Relaxed point defects in SrCaSb (I4/mmm)

Each is one defect in a periodic cell, named by the atoms that it adds and removes. Nearby atoms may have rearranged, and its site needn't be the most stable one. Unless it was free, the lattice is the bulk crystal's, which may come from another functional.

One Sr vacancy (Ca16Sb16Sr15, charge -2), relaxed in r2SCAN+rVV10:
47
Lattice="-9.7314 0 0 0 -9.7314 0 -4.8657 -4.8657 17.2788" pbc="T T T"
Ca -7.357 -9.73 0.127
Ca -2.375 -9.734 0.125
Ca -9.731 -7.359 0.125
Ca -9.731 -2.373 0.13
Sb -7.237 -7.236 2.239
Sb -2.501 -7.231 2.218
Sb -7.232 -2.5 2.216
Sb -2.495 -2.494 2.241
Sr -4.867 -9.73 2.978
Sr -9.733 -4.862 2.978
Sr -4.867 -4.863 2.972
Sr -7.377 -7.384 5.539
Sr -2.346 -7.384 5.527
Sr -7.378 -2.353 5.524
Sr -2.346 -2.353 5.538
Sb -4.861 -9.734 6.355
Sb -9.728 -4.868 6.355
Sb -4.86 -4.868 6.36
Sb -9.726 -9.736 6.467
Ca -9.727 -12.154 8.641
Ca -12.15 -9.732 8.64
Ca -7.307 -9.735 8.639
Ca -9.73 -7.311 8.639
Ca -4.862 -7.294 8.589
Ca -7.288 -4.868 8.59
Ca -2.438 -4.87 8.59
Ca -4.864 -2.444 8.59
Sb -9.73 -9.731 10.929
Sb -4.866 -9.732 10.89
Sb -9.731 -4.865 10.889
Sb -4.865 -4.867 10.887
Sr -12.178 -12.178 11.662
Sr -7.286 -12.177 11.667
Sr -12.177 -7.284 11.661
Sr -7.285 -7.283 11.665
Sr -9.725 -9.736 14.293
Sr -4.862 -9.733 14.299
Sr -9.727 -4.867 14.295
Sr -4.861 -4.868 14.329
Sb -12.166 -12.17 15.008
Sb -7.286 -12.175 15.007
Sb -12.168 -7.291 15.007
Sb -7.292 -7.295 15.009
Ca -9.731 -12.158 17.267
Ca -12.159 -9.734 17.266
Ca -7.303 -9.73 17.268
Ca -9.73 -7.306 17.268

One Sr vacancy (Ca16Sb16Sr15, charge -1, atomic moments summing to 0.2 μB), relaxed in r2SCAN+rVV10:
47
Lattice="-9.7314 0 0 0 -9.7314 0 -4.8657 -4.8657 17.2788" pbc="T T T"
Ca -7.274 -9.73 0.129
Ca -2.454 -9.732 0.129
Ca -9.729 -7.276 0.131
Ca -9.731 -2.455 0.128
Sb -7.253 -7.25 2.219
Sb -2.49 -7.242 2.201
Sb -7.246 -2.486 2.2
Sb -2.479 -2.476 2.218
Sr -4.866 -9.731 3.011
Sr -9.731 -4.865 3.011
Sr -4.866 -4.865 3.008
Sr -2.345 -7.386 5.537
Sr -7.375 -2.355 5.54
Sr -7.376 -7.385 5.551
Sr -2.345 -2.353 5.552
Sb -4.863 -4.868 6.347
Sb -4.86 -9.734 6.356
Sb -9.728 -4.869 6.356
Sb -9.725 -9.736 6.478
Ca -9.728 -12.157 8.648
Ca -12.153 -9.733 8.646
Ca -7.305 -9.735 8.647
Ca -9.73 -7.309 8.646
Ca -4.864 -7.295 8.573
Ca -7.291 -4.867 8.575
Ca -2.438 -4.868 8.574
Ca -4.865 -2.442 8.576
Sb -9.734 -9.731 10.941
Sb -4.867 -9.732 10.897
Sb -9.732 -4.866 10.897
Sb -4.866 -4.868 10.88
Sr -12.171 -12.169 11.646
Sr -7.296 -12.167 11.647
Sr -12.169 -7.294 11.648
Sr -7.294 -7.293 11.647
Sr -9.728 -9.733 14.257
Sr -4.862 -9.733 14.283
Sr -9.728 -4.868 14.283
Sr -4.863 -4.868 14.266
Sb -12.195 -12.202 15.033
Sb -7.26 -12.2 15.035
Sb -12.192 -7.268 15.034
Sb -7.259 -7.267 15.033
Ca -9.732 -12.147 17.27
Ca -12.146 -9.734 17.27
Ca -7.314 -9.73 17.271
Ca -9.729 -7.316 17.27

One interstitial Sr atom (Ca16Sb16Sr17, charge +2), loosely relaxed in r2SCAN+rVV10:
49
Lattice="-9.7314 0 0 0 -9.7314 0 -4.8657 -4.8657 17.2788" pbc="T T T"
Ca -2.429 -4.868 0.031
Sb -7.31 -7.37 2.205
Sb -7.289 -2.361 2.205
Sb -2.447 -7.328 2.314
Sb -2.424 -2.404 2.313
Sr -5.265 -4.884 2.842
Sr -9.328 -4.848 2.844
Sr -9.693 -9.722 3.008
Sr -4.909 -9.741 3.006
Sr -2.427 -4.866 4.319
Sr -7.306 -7.341 5.634
Sr -7.286 -2.401 5.632
Sr -2.449 -7.701 5.802
Sr -2.415 -2.037 5.802
Sb -9.7 -4.861 6.323
Sb -4.891 -4.883 6.318
Sb -9.656 -9.727 6.428
Sb -4.937 -9.744 6.428
Ca -7.299 -4.869 8.647
Ca -2.435 -4.869 8.598
Ca -9.715 -12.167 8.677
Ca -4.879 -12.17 8.678
Ca -7.299 -9.732 8.699
Ca -9.72 -7.297 8.675
Ca -4.884 -7.301 8.677
Ca -12.165 -9.733 8.853
Sb -9.719 -9.732 10.925
Sb -4.884 -9.733 10.927
Sb -9.736 -4.867 10.875
Sb -4.869 -4.866 10.877
Sr -12.169 -12.206 11.676
Sr -7.304 -12.179 11.676
Sr -12.167 -7.26 11.675
Sr -7.304 -7.288 11.677
Sr -9.69 -9.736 14.247
Sr -9.716 -4.871 14.242
Sr -4.874 -4.872 14.243
Sr -4.899 -9.738 14.25
Sb -12.16 -12.186 14.988
Sb -7.294 -12.168 15.037
Sb -12.158 -7.286 14.988
Sb -7.294 -7.303 15.037
Ca -12.162 -9.735 17.051
Ca -9.73 -12.185 17.232
Ca -4.868 -12.18 17.231
Ca -9.726 -7.29 17.232
Ca -4.865 -7.284 17.23
Ca -12.163 -4.869 17.212
Ca -7.297 -4.867 17.263

One interstitial Sr atom (Ca16Sb16Sr17, charge +1, atomic moments summing to 0.2 μB), loosely relaxed in r2SCAN+rVV10:
49
Lattice="-9.7314 0 0 0 -9.7314 0 -4.8657 -4.8657 17.2788" pbc="T T T"
Ca -2.432 -0.002 -0.001
Ca -2.429 -4.868 0.052
Sb -7.298 -7.387 2.203
Sb -7.301 -2.346 2.206
Sb -2.439 -7.322 2.303
Sb -2.429 -2.408 2.303
Sr -9.311 -4.89 2.873
Sr -5.284 -4.846 2.871
Sr -9.728 -9.717 3.019
Sr -4.873 -9.746 3.019
Sr -2.428 -4.865 4.317
Sr -7.31 -7.31 5.614
Sr -7.282 -2.431 5.614
Sr -2.411 -7.72 5.759
Sr -2.455 -2.017 5.76
Sb -9.703 -4.866 6.335
Sb -4.886 -4.876 6.331
Sb -9.644 -9.735 6.432
Sb -4.95 -9.734 6.433
Ca -7.298 -4.87 8.639
Ca -2.434 -4.867 8.586
Ca -9.715 -12.167 8.664
Ca -4.879 -12.169 8.668
Ca -7.3 -9.731 8.697
Ca -9.719 -7.298 8.667
Ca -4.881 -7.3 8.663
Ca -12.165 -9.733 8.852
Sb -9.718 -9.731 10.932
Sb -4.887 -9.733 10.931
Sb -9.736 -4.866 10.881
Sb -4.867 -4.866 10.882
Sr -12.169 -12.2 11.661
Sr -7.305 -12.177 11.666
Sr -12.167 -7.265 11.66
Sr -7.302 -7.289 11.666
Sr -9.691 -9.737 14.246
Sr -4.898 -9.738 14.249
Sr -9.715 -4.87 14.245
Sr -4.875 -4.873 14.245
Sb -12.159 -12.187 14.983
Sb -7.294 -12.167 15.034
Sb -12.158 -7.288 14.982
Sb -7.294 -7.305 15.036
Ca -12.162 -9.736 17.069
Ca -4.867 -12.181 17.248
Ca -12.162 -4.87 17.219
Ca -9.729 -12.183 17.254
Ca -9.728 -7.29 17.251
Ca -4.864 -7.286 17.253

Sr in place of one Sb atom (Ca16Sb15Sr17, charge +1, atomic moments summing to 0.4 μB), relaxed in r2SCAN+rVV10:
48
Lattice="-9.7314 0 0 0 -9.7314 0 -4.8657 -4.8657 17.2788" pbc="T T T"
Sb -7.268 -7.267 2.2
Sb -2.431 -7.296 2.241
Sb -2.451 -2.452 2.221
Sb -7.284 -2.449 2.23
Sr -9.699 -9.733 2.728
Sr -4.894 -4.887 2.928
Sr -4.878 -9.719 3.018
Sr -9.714 -4.87 3.014
Sr -2.593 -7.102 5.535
Sr -2.619 -2.639 5.526
Sr -7.146 -2.541 5.539
Sr -7.207 -7.226 5.562
Sr -9.859 -9.762 6.217
Sb -4.785 -9.731 6.397
Sb -4.887 -4.877 6.404
Sb -9.732 -4.837 6.392
Ca -4.882 -12.169 8.663
Ca -4.892 -7.284 8.661
Ca -12.169 -4.885 8.672
Ca -7.283 -4.898 8.658
Ca -7.203 -9.681 8.751
Ca -2.55 -9.719 8.806
Ca -9.681 -7.205 8.763
Ca -9.713 -2.547 8.777
Sb -9.737 -9.736 10.832
Sb -4.873 -9.731 10.941
Sb -9.736 -4.863 10.939
Sb -4.852 -4.846 10.905
Sr -12.181 -12.179 11.707
Sr -7.282 -12.175 11.703
Sr -12.174 -7.276 11.708
Sr -7.273 -7.267 11.715
Sr -9.72 -9.729 14.237
Sr -4.86 -9.726 14.272
Sr -9.723 -4.862 14.272
Sr -4.856 -4.861 14.278
Sb -12.153 -12.159 15.004
Sb -7.29 -12.161 15.008
Sb -12.153 -7.295 15.009
Sb -7.29 -7.296 15.011
Ca -9.724 -12.165 17.261
Ca -14.584 -12.141 17.252
Ca -12.158 -9.729 17.253
Ca -7.291 -9.729 17.267
Ca -9.725 -7.295 17.263
Ca -4.863 -7.316 17.257
Ca -12.136 -4.858 17.254
Ca -7.31 -4.868 17.257

Sr in place of one Sb atom (Ca16Sb15Sr17, charge -1, atomic moments summing to 1 μB), relaxed in r2SCAN+rVV10:
48
Lattice="-9.7314 0 0 0 -9.7314 0 -4.8657 -4.8657 17.2788" pbc="T T T"
Ca -9.714 -7.294 0.014
Ca -4.851 -7.307 0.006
Ca -2.422 -4.877 0.007
Ca -2.434 -0.015 0.013
Sb -7.261 -7.276 2.221
Sb -2.432 -7.299 2.237
Sb -7.249 -2.483 2.197
Sb -2.455 -2.468 2.222
Sr -9.671 -9.789 2.8
Sr -4.885 -4.846 2.964
Sr -4.901 -9.746 3.056
Sr -9.716 -4.829 3.056
Sr -2.626 -7.103 5.533
Sr -7.169 -7.192 5.6
Sr -2.544 -2.568 5.6
Sr -7.266 -2.464 5.576
Sr -9.851 -9.623 6.265
Sb -4.796 -9.701 6.408
Sb -9.763 -4.931 6.407
Sb -4.883 -4.85 6.405
Ca -4.891 -12.174 8.679
Ca -7.228 -9.737 8.73
Ca -4.894 -7.287 8.687
Ca -12.176 -4.838 8.688
Ca -7.289 -4.841 8.677
Ca -9.727 -2.507 8.732
Ca -2.552 -9.774 8.816
Ca -9.691 -7.182 8.812
Sb -9.745 -9.721 10.882
Sb -4.86 -4.876 10.949
Sb -4.877 -9.73 10.979
Sb -9.734 -4.859 10.979
Sr -12.178 -12.192 11.705
Sr -7.288 -12.177 11.693
Sr -12.182 -7.282 11.712
Sr -7.273 -7.286 11.704
Sr -9.716 -9.744 14.248
Sr -4.857 -9.746 14.278
Sr -9.714 -4.873 14.278
Sr -4.857 -4.873 14.283
Sb -12.152 -12.177 15.027
Sb -7.283 -12.176 15.026
Sb -12.152 -7.307 15.022
Sb -7.283 -7.308 15.026
Ca -12.145 -9.746 17.268
Ca -14.585 -7.333 17.273
Ca -9.715 -7.315 17.269
Ca -12.127 -4.876 17.273

Sr in place of one Sb atom (Ca16Sb15Sr17, charge -3), loosely relaxed in r2SCAN+rVV10:
48
Lattice="-9.7314 0 0 0 -9.7314 0 -4.8657 -4.8657 17.2788" pbc="T T T"
Ca -2.379 -4.857 0.038
Ca -4.813 -2.431 0.005
Sb -7.205 -7.247 2.174
Sb -7.197 -2.456 2.215
Sb -2.374 -7.308 2.256
Sb -2.354 -2.407 2.283
Sr -9.55 -9.711 2.693
Sr -4.826 -9.719 3.035
Sr -4.888 -4.865 2.956
Sr -9.664 -4.85 3.049
Sr -7.36 -7.319 5.573
Sr -2.572 -6.979 5.566
Sr -2.706 -2.742 5.611
Sr -7.247 -2.394 5.601
Sr -10.402 -9.95 5.97
Sb -5.045 -4.925 6.347
Sb -4.643 -9.717 6.353
Sb -9.772 -4.721 6.376
Ca -4.889 -7.325 8.626
Ca -7.327 -4.85 8.646
Ca -4.868 -12.146 8.677
Ca -7.326 -9.733 8.668
Ca -9.744 -7.267 8.659
Ca -12.191 -4.89 8.744
Ca -2.514 -9.706 8.842
Ca -9.778 -2.481 8.783
Sb -9.731 -4.889 10.95
Sb -4.872 -4.876 10.941
Sb -9.743 -9.709 10.966
Sb -4.898 -9.736 10.957
Sr -12.183 -12.167 11.707
Sr -7.265 -12.183 11.686
Sr -12.167 -7.286 11.698
Sr -7.297 -7.3 11.669
Sr -9.679 -9.735 14.286
Sr -4.835 -9.723 14.268
Sr -9.665 -4.868 14.277
Sr -4.84 -4.882 14.258
Sb -12.123 -12.167 14.997
Sb -7.249 -12.16 15.018
Sb -12.125 -7.288 15.004
Sb -7.249 -7.299 15.029
Ca -14.543 -12.128 17.24
Ca -12.105 -9.719 17.245
Ca -12.08 -4.857 17.204
Ca -7.251 -14.594 17.276
Ca -9.681 -12.155 17.272
Ca -14.549 -7.318 17.257

Sr in place of one Sb atom (Ca16Sb15Sr17, charge +2, atomic moments summing to 0.2 μB), loosely relaxed in r2SCAN+rVV10:
48
Lattice="-9.7314 0 0 0 -9.7314 0 -4.8657 -4.8657 17.2788" pbc="T T T"
Sb -7.251 -7.244 2.205
Sb -2.409 -7.244 2.232
Sb -7.253 -2.4 2.228
Sb -2.383 -2.38 2.266
Sr -9.633 -9.627 2.689
Sr -4.895 -4.885 2.906
Sr -4.822 -9.683 2.996
Sr -9.691 -4.814 2.993
Sr -7.319 -7.322 5.536
Sr -2.52 -7.087 5.534
Sr -2.787 -2.793 5.503
Sr -7.08 -2.525 5.525
Sr -10.171 -10.192 6.187
Sb -4.633 -9.768 6.388
Sb -4.961 -4.966 6.421
Sb -9.755 -4.638 6.388
Ca -4.86 -7.317 8.64
Ca -7.318 -4.869 8.639
Ca -7.236 -9.747 8.679
Ca -9.752 -7.238 8.679
Ca -2.447 -4.88 8.69
Ca -4.875 -2.447 8.691
Ca -2.548 -9.726 8.892
Ca -9.727 -2.551 8.894
Sb -9.728 -9.731 10.856
Sb -4.911 -9.729 10.938
Sb -9.738 -4.906 10.938
Sb -4.882 -4.873 10.884
Sr -12.198 -12.192 11.749
Sr -7.273 -12.173 11.729
Sr -12.176 -7.269 11.726
Sr -7.3 -7.294 11.703
Sr -9.703 -9.712 14.263
Sr -4.848 -9.704 14.284
Sr -9.697 -4.853 14.284
Sr -4.852 -4.854 14.285
Sb -12.135 -12.142 15.015
Sb -7.271 -12.14 15.017
Sb -12.132 -7.277 15.018
Sb -7.275 -7.274 15.018
Ca -12.108 -14.565 17.229
Ca -14.569 -12.107 17.23
Ca -9.696 -12.138 17.246
Ca -12.14 -9.696 17.244
Ca -7.283 -14.562 17.254
Ca -7.263 -9.693 17.274
Ca -14.562 -7.28 17.251
Ca -9.697 -7.263 17.276

Sr in place of one Sb atom (Ca16Sb15Sr17, charge -2, atomic moments summing to 0.7 μB), relaxed in r2SCAN+rVV10:
48
Lattice="-9.7314 0 0 0 -9.7314 0 -4.8657 -4.8657 17.2788" pbc="T T T"
Ca -9.712 -7.298 0.018
Ca -4.849 -7.309 0.009
Ca -2.42 -4.88 0.011
Ca -2.431 -0.018 0.015
Sb -7.25 -7.276 2.215
Sb -2.437 -7.3 2.242
Sb -7.248 -2.488 2.198
Sb -2.449 -2.471 2.224
Sr -9.67 -9.774 2.801
Sr -4.887 -4.841 2.969
Sr -4.887 -9.752 3.065
Sr -9.71 -4.867 3.07
Sr -7.184 -7.2 5.586
Sr -2.614 -7.098 5.554
Sr -2.539 -2.561 5.607
Sr -7.276 -2.439 5.575
Sr -9.886 -9.604 6.182
Sb -4.782 -9.699 6.407
Sb -9.758 -4.926 6.413
Sb -4.9 -4.841 6.391
Ca -4.887 -12.168 8.674
Ca -7.242 -9.735 8.723
Ca -4.889 -7.286 8.687
Ca -7.296 -4.845 8.67
Ca -2.447 -4.843 8.688
Ca -9.735 -2.49 8.73
Ca -2.528 -9.75 8.809
Ca -9.72 -7.202 8.811
Sb -9.742 -9.727 10.922
Sb -4.876 -9.73 10.978
Sb -9.733 -4.858 10.979
Sb -4.865 -4.872 10.957
Sr -12.178 -12.187 11.708
Sr -7.285 -12.176 11.698
Sr -12.181 -7.285 11.708
Sr -7.273 -7.291 11.707
Sr -4.856 -9.75 14.278
Sr -9.714 -9.748 14.262
Sr -9.714 -4.874 14.281
Sr -4.855 -4.874 14.284
Sb -12.151 -12.182 15.027
Sb -7.28 -12.181 15.027
Sb -12.15 -7.311 15.017
Sb -7.279 -7.309 15.025
Ca -12.143 -9.747 17.268
Ca -14.583 -7.336 17.273
Ca -9.714 -7.319 17.27
Ca -12.125 -4.879 17.271

Ca in place of one Sb atom (Ca17Sb15Sr16, charge +1, atomic moments summing to 0.4 μB), loosely relaxed in r2SCAN+rVV10:
48
Lattice="-9.7314 0 0 0 -9.7314 0 -4.8657 -4.8657 17.2788" pbc="T T T"
Sb -7.272 -7.273 2.21
Sb -2.444 -7.287 2.246
Sb -2.455 -2.456 2.212
Sb -7.285 -2.446 2.249
Sr -9.724 -9.734 2.804
Sr -4.877 -4.855 2.924
Sr -4.867 -9.73 3.014
Sr -9.732 -4.862 3.013
Sr -7.18 -7.185 5.536
Sr -2.553 -2.558 5.534
Sr -2.564 -7.167 5.561
Sr -7.254 -2.477 5.609
Ca -9.736 -9.741 6.344
Sb -4.856 -9.726 6.4
Sb -9.739 -4.872 6.4
Sb -4.879 -4.854 6.41
Ca -4.884 -7.292 8.667
Ca -12.171 -4.848 8.669
Ca -7.288 -4.841 8.673
Ca -4.892 -2.445 8.674
Ca -7.201 -9.782 8.789
Ca -2.552 -9.739 8.799
Ca -9.725 -7.185 8.796
Ca -9.681 -2.533 8.79
Sb -9.746 -9.721 10.884
Sb -4.852 -4.883 10.907
Sb -4.87 -9.727 10.967
Sb -9.739 -4.866 10.967
Sr -12.177 -12.176 11.721
Sr -7.283 -12.182 11.733
Sr -12.174 -7.291 11.734
Sr -7.29 -7.289 11.72
Sr -9.721 -9.739 14.285
Sr -4.859 -9.737 14.307
Sr -9.722 -4.869 14.307
Sr -4.858 -4.87 14.296
Sb -12.157 -12.171 15.017
Sb -7.284 -12.174 15.027
Sb -12.156 -7.303 15.024
Sb -7.289 -7.302 15.017
Ca -9.726 -12.163 17.27
Ca -14.589 -12.145 17.263
Ca -12.153 -9.732 17.265
Ca -7.297 -9.733 17.272
Ca -9.728 -7.307 17.268
Ca -4.863 -7.324 17.262
Ca -12.135 -4.866 17.262
Ca -7.315 -4.871 17.263

Ca in place of one Sb atom (Ca17Sb15Sr16, charge -1, atomic moments summing to 1 μB), relaxed in r2SCAN+rVV10:
48
Lattice="-9.7314 0 0 0 -9.7314 0 -4.8657 -4.8657 17.2788" pbc="T T T"
Sb -7.268 -7.266 2.201
Sb -2.441 -7.291 2.228
Sb -7.262 -2.468 2.183
Sb -2.464 -2.465 2.201
Sr -9.696 -9.767 2.804
Sr -4.9 -9.737 3.033
Sr -4.879 -4.851 2.952
Sr -9.726 -4.832 3.033
Sr -7.235 -2.5 5.544
Sr -7.196 -7.199 5.585
Sr -2.578 -7.157 5.555
Sr -2.525 -2.528 5.585
Ca -9.715 -9.734 6.243
Sb -4.851 -9.711 6.381
Sb -9.75 -4.889 6.382
Sb -4.871 -4.856 6.38
Ca -4.894 -12.165 8.654
Ca -7.251 -9.74 8.725
Ca -4.891 -7.287 8.666
Ca -7.296 -4.838 8.656
Ca -2.443 -4.841 8.663
Ca -9.721 -2.48 8.723
Ca -2.521 -9.742 8.755
Ca -9.718 -7.21 8.759
Sb -9.743 -9.721 10.906
Sb -4.866 -4.866 10.922
Sb -4.873 -9.729 10.95
Sb -9.737 -4.859 10.95
Sr -12.177 -12.18 11.684
Sr -7.29 -12.174 11.688
Sr -12.181 -7.283 11.694
Sr -7.283 -7.286 11.686
Sr -9.718 -9.742 14.248
Sr -4.857 -9.741 14.261
Sr -9.719 -4.872 14.261
Sr -4.856 -4.873 14.261
Sb -12.155 -12.175 15.006
Sb -7.281 -12.179 15.014
Sb -12.155 -7.305 15.006
Sb -7.284 -7.305 15.007
Ca -12.136 -4.87 17.25
Ca -14.583 -12.158 17.269
Ca -9.722 -12.169 17.266
Ca -12.15 -9.74 17.251
Ca -7.292 -9.74 17.266
Ca -9.721 -7.312 17.251
Ca -4.86 -7.324 17.25
Ca -7.304 -4.879 17.269

Ca in place of one Sb atom (Ca17Sb15Sr16, charge -3), loosely relaxed in r2SCAN+rVV10:
48
Lattice="-9.7314 0 0 0 -9.7314 0 -4.8657 -4.8657 17.2788" pbc="T T T"
Ca -4.851 -7.305 0.006
Ca -7.274 -4.876 0.004
Ca -2.424 -4.878 0.007
Ca -4.854 -2.456 0.003
Sb -7.243 -7.276 2.197
Sb -2.432 -7.302 2.232
Sb -7.259 -2.473 2.232
Sb -2.457 -2.487 2.197
Sr -9.702 -9.759 2.773
Sr -4.86 -4.871 2.956
Sr -4.854 -9.742 3.069
Sr -9.723 -4.878 3.069
Sr -7.207 -7.19 5.595
Sr -2.521 -7.211 5.597
Sr -7.281 -2.452 5.614
Sr -2.541 -2.524 5.595
Ca -9.771 -9.689 6.247
Sb -4.882 -9.714 6.401
Sb -9.749 -4.853 6.402
Sb -4.887 -4.844 6.36
Ca -4.885 -12.162 8.675
Ca -4.876 -7.283 8.672
Ca -2.45 -4.857 8.671
Ca -7.302 -4.848 8.676
Ca -7.241 -9.708 8.759
Ca -2.53 -9.733 8.767
Ca -9.732 -7.204 8.768
Ca -9.757 -2.49 8.759
Sb -9.764 -9.702 10.957
Sb -4.881 -9.727 10.974
Sb -9.74 -4.855 10.974
Sb -4.871 -4.864 10.962
Sr -12.18 -12.169 11.693
Sr -7.293 -12.173 11.694
Sr -12.185 -7.28 11.705
Sr -7.295 -7.285 11.693
Sr -9.713 -9.747 14.291
Sr -4.848 -9.746 14.297
Sr -9.714 -4.881 14.297
Sr -4.85 -4.879 14.29
Sb -12.149 -12.178 15.011
Sb -7.279 -12.18 15.009
Sb -12.153 -7.307 15.015
Sb -7.282 -7.31 15.01
Ca -14.575 -12.159 17.27
Ca -14.588 -7.333 17.269
Ca -12.127 -4.873 17.268
Ca -7.302 -4.886 17.268

Ca in place of one Sb atom (Ca17Sb15Sr16, charge -2, atomic moments summing to 0.7 μB), relaxed in r2SCAN+rVV10:
48
Lattice="-9.7314 0 0 0 -9.7314 0 -4.8657 -4.8657 17.2788" pbc="T T T"
Ca -9.724 -7.3 0.01
Ca -9.721 -2.447 0.005
Ca -7.282 -0.008 0.005
Ca -2.43 -0.007 0.009
Sb -7.255 -7.272 2.194
Sb -2.463 -7.269 2.187
Sb -7.254 -2.476 2.186
Sb -2.457 -2.476 2.194
Sr -9.728 -9.733 2.847
Sr -4.851 -9.734 3.048
Sr -9.727 -4.878 3.048
Sr -4.861 -4.869 2.972
Sr -7.193 -7.197 5.586
Sr -2.52 -7.209 5.559
Sr -7.235 -2.493 5.557
Sr -2.535 -2.539 5.586
Ca -9.757 -9.709 6.163
Sb -4.861 -9.724 6.402
Sb -9.737 -4.864 6.403
Sb -4.878 -4.853 6.374
Ca -4.885 -12.164 8.658
Ca -7.259 -9.731 8.715
Ca -2.49 -9.712 8.729
Ca -4.855 -7.282 8.662
Ca -9.749 -7.242 8.727
Ca -2.449 -4.876 8.662
Ca -7.298 -4.846 8.659
Ca -9.731 -2.473 8.717
Sb -9.738 -9.725 10.932
Sb -4.873 -4.861 10.926
Sb -4.875 -9.726 10.951
Sb -9.738 -4.858 10.95
Sr -12.174 -12.165 11.656
Sr -7.295 -12.168 11.677
Sr -12.179 -7.285 11.686
Sr -7.298 -7.289 11.656
Sr -9.724 -9.736 14.253
Sr -4.859 -9.739 14.262
Sr -9.721 -4.87 14.262
Sr -4.859 -4.87 14.261
Sb -12.163 -12.175 15.002
Sb -7.283 -12.177 15.009
Sb -12.161 -7.298 15.01
Sb -7.284 -7.298 15.001
Ca -9.725 -12.167 17.259
Ca -12.151 -9.739 17.257
Ca -7.295 -9.737 17.259
Ca -9.722 -7.31 17.258

Sb in place of one Sr atom (Ca16Sb17Sr15, charge -1), loosely relaxed in r2SCAN+rVV10:
48
Lattice="-9.7314 0 0 0 -9.7314 0 -4.8657 -4.8657 17.2788" pbc="T T T"
Ca -0.086 -7.174 0.031
Ca -2.478 -4.822 0.025
Ca -4.834 -2.477 0.027
Ca -7.183 -0.078 0.029
Ca -2.451 -9.666 0.226
Ca -9.67 -2.44 0.226
Sb -9.497 -9.497 2.109
Sb -7.381 -7.373 2.24
Sb -2.707 -7.095 2.217
Sb -7.103 -2.702 2.221
Sb -2.448 -2.439 2.301
Sr -4.9 -9.758 3.031
Sr -9.764 -4.885 3.024
Sr -4.845 -4.834 3.091
Sr -2.349 -7.42 5.527
Sr -7.409 -2.358 5.528
Sr -7.397 -7.403 5.61
Sr -2.349 -2.353 5.598
Sb -4.876 -9.743 6.379
Sb -9.738 -4.886 6.378
Sb -4.878 -4.88 6.402
Sb -9.738 -9.748 6.54
Ca -4.871 -7.306 8.605
Ca -7.299 -4.875 8.608
Ca -2.447 -4.885 8.6
Ca -4.879 -2.452 8.603
Ca -9.732 -12.168 8.684
Ca -12.163 -9.734 8.686
Ca -7.313 -9.745 8.681
Ca -9.74 -7.318 8.683
Sb -4.873 -9.738 10.921
Sb -9.736 -4.874 10.923
Sb -4.867 -4.879 10.894
Sb -9.729 -9.741 10.98
Sr -12.183 -12.182 11.671
Sr -7.291 -12.175 11.67
Sr -12.178 -7.292 11.665
Sr -7.289 -7.292 11.672
Sr -4.872 -4.864 14.212
Sr -9.721 -9.722 14.303
Sr -4.869 -9.695 14.298
Sr -9.695 -4.868 14.299
Sb -12.214 -12.213 15.048
Sb -7.272 -12.188 15.033
Sb -12.191 -7.27 15.034
Sb -7.219 -7.218 15.092
Ca -9.746 -12.14 17.252
Ca -12.147 -9.738 17.256

Sb in place of one Sr atom (Ca16Sb17Sr15, charge -3), loosely relaxed in r2SCAN+rVV10:
48
Lattice="-9.7314 0 0 0 -9.7314 0 -4.8657 -4.8657 17.2788" pbc="T T T"
Ca -7.372 -9.736 0.221
Ca -2.319 -9.746 0.189
Ca -9.716 -7.412 0.186
Ca -9.725 -2.36 0.222
Sb -2.672 -7.057 2.081
Sb -7.073 -7.186 2.171
Sb -2.542 -2.656 2.171
Sb -7.226 -2.505 2.239
Sr -4.712 -9.696 2.989
Sr -9.768 -5.015 2.99
Sr -4.92 -4.808 3.039
Sb -10.538 -8.923 3.169
Sr -7.521 -7.482 5.433
Sr -2.253 -2.217 5.432
Sr -7.357 -2.376 5.538
Sr -2.321 -7.41 5.551
Sb -4.857 -9.749 6.367
Sb -9.714 -4.874 6.369
Sb -4.856 -4.874 6.365
Sb -9.655 -9.812 6.64
Ca -2.422 -4.882 8.55
Ca -4.853 -7.313 8.55
Ca -7.264 -4.902 8.566
Ca -4.833 -2.469 8.567
Ca -12.13 -9.759 8.673
Ca -7.261 -9.765 8.695
Ca -9.704 -7.335 8.672
Ca -9.699 -2.473 8.695
Sb -4.833 -9.757 10.907
Sb -9.71 -4.901 10.904
Sb -4.838 -4.896 10.889
Sb -9.71 -9.755 10.957
Sr -12.158 -12.209 11.671
Sr -7.258 -12.208 11.67
Sr -12.162 -7.303 11.662
Sr -7.257 -7.306 11.664
Sr -9.734 -9.729 14.27
Sr -4.82 -9.749 14.307
Sr -9.715 -4.905 14.306
Sr -4.842 -4.886 14.36
Sb -12.168 -12.19 14.995
Sb -7.259 -12.201 14.984
Sb -12.162 -7.298 15.006
Sb -7.272 -7.292 14.993
Ca -9.753 -12.206 17.136
Ca -7.256 -9.707 17.138
Ca -12.169 -9.742 17.27
Ca -9.72 -7.295 17.273
